Relaxed structures from a DFT study of these cases:
- methanethiol adsorbed on amorphous Al2O3 with 7.2 OH per nm²
- the reaction MeSH → SMe* + H* (by S-H scission; MeSH = methanethiol) on amorphous Al2O3 with 7.2 OH per nm²
- the reaction OH* + MeSH → SMe* + H2O (MeSH = methanethiol) on amorphous Al2O3 with 7.2 OH per nm²

They can include metastable forms and reference structures, such as a clean host or a free molecule. Learned potentials proposed many of the starting structures, and made any amorphous part.

A slab (Al36CH18O61S), relaxed in r2SCAN+rVV10 with the first 52 atoms held:
117
Lattice="10.3634 0 0 -0.0736 10.699 0 0 0 30" pbc="T T F"
H 0.559 4.656 6
H 9.607 0.713 6.198
H 5.632 10.403 6.731
O 0.467 5.129 6.828
O 9.748 10.666 6.761
H 9.216 6.821 7.071
O 5.081 10.394 7.52
H 5.85 3.325 7.611
H 1.074 0.032 7.696
O 8.667 6.339 7.703
O 9.895 2.857 7.856
O 7.309 9.059 7.923
O 7.394 1.112 8.008
O 5.21 2.731 8.013
O 2.407 3.369 8.13
Al 9.449 4.684 8.081
Al 1.776 5.05 8.104
O 2.843 6.349 8.106
Al 8.641 10.293 8.097
O 1.708 0.529 8.281
Al 1.059 2.227 8.485
Al 5.694 1.061 8.626
O 7.882 4.029 8.639
O 9.609 8.793 8.656
Al 8.473 2.212 8.85
Al 5.698 9.097 8.78
Al 8.071 7.672 8.858
O 3.776 9.044 9.201
Al 3.864 3.176 9.336
O 0.419 4.942 9.326
O 9.387 0.712 9.424
Al 3.141 7.388 9.432
O 4.031 1.361 9.509
O 6.329 7.542 9.528
Al 2.936 10.63 9.5
O 5.972 10.427 9.972
Al 6.879 4.149 10.114
O 0.801 2.328 10.245
O 5.134 4.168 10.174
Al 10.305 8.272 10.16
O 1.593 7.613 10.329
O 9.011 7.104 10.36
O 7.605 2.534 10.503
O 2.728 4.054 10.619
Al 0.226 0.58 10.739
O 4.096 6.629 10.674
Al 0.954 4.024 10.782
O 1.936 10.629 10.955
O 7.274 5.504 11.122
Al 5.875 6.843 11.183
O 9.971 9.604 11.252
Al 4.009 4.947 11.604
Al 5.92 10.117 11.641
Al 8.89 5.953 11.687
O 10.091 4.625 11.96
Al 8.095 1.719 12.07
Al 1.977 7.291 12.091
O 9.811 1.302 12.217
O 6.321 8.405 12.154
O 7.16 0.331 12.467
O 4.428 10.578 12.492
O 2.46 5.645 12.585
O 5.23 5.942 12.608
O 0.287 7.512 12.735
Al 2.55 10.402 12.719
O 4.506 3.564 12.773
Al 10.05 9.23 12.912
O 2.78 8.513 13.057
O 2.273 1.515 13.191
O 7.597 2.81 13.431
O 8.644 6.01 13.484
O 0.904 10.244 13.545
Al 0.449 1.239 13.845
Al 3.466 2.57 13.766
Al 5.959 3.307 13.816
Al 9.799 4.502 13.84
Al 7.019 8.546 13.795
O 8.764 8.689 13.971
Al 5.078 0.156 14.159
O 10.323 2.91 14.239
Al 2.269 5.437 14.322
Al 5.107 6.165 14.3
O 4.995 1.889 14.517
Al 9.956 7.157 14.483
O 0.585 5.615 14.634
O 6.467 7.176 14.749
O 9.243 0.785 14.844
O 6.402 9.946 14.75
O 3.467 10.171 14.786
O 2.766 3.815 14.865
O 6.023 4.733 14.886
O 3.493 6.593 14.884
Al 7.615 5.737 15.033
Al 2.814 8.407 14.956
Al 8.733 2.51 15.127
O 8.592 4.298 15.301
O 0.973 8.132 15.256
H 3.008 0.097 15.462
H 2.254 3.323 15.571
Al 7.853 10.627 15.581
O 8.817 6.841 15.935
O 7.33 1.598 16.113
S 1.858 1.333 16.166
H 6.398 1.834 16.175
H 0.902 8.296 16.205
H 8.487 7.688 16.307
O 3.138 8.542 16.694
O 8.18 9.447 16.814
O 9.521 2.711 17.046
H 9.608 3.677 16.976
H 3.302 7.727 17.168
H 0.149 0.245 17.44
H 8.764 9.646 17.545
C 1.187 0.513 17.638
H 8.773 2.565 17.638
H 1.702 10.316 17.839
H 1.22 1.182 18.496
